Relaxed surfaces of TaNb2Te (P4/nmm)

Miller indices refer to the conventional cell with roughly a = 3.4 Å, c = 13.8 Å. A slab's termination, or an adsorbate's site, needn't be the most stable one. Unless it was free, the lattice is the bulk crystal's, which may come from another functional.

A (001) slab (4 Nb, 2 Ta and 2 Te atoms), relaxed in r2SCAN+rVV10:
8
Lattice="3.4381 0 0 0 3.4381 0 0 0 25.6871" pbc="T T F"
Te 2.579 2.579 7.448
Nb 0.86 0.86 8.949
Nb 2.579 2.579 10.492
Ta 0.86 0.86 12.045
Ta 2.579 2.579 13.642
Nb 0.86 0.86 15.195
Nb 2.579 2.579 16.739
Te 0.86 0.86 18.239
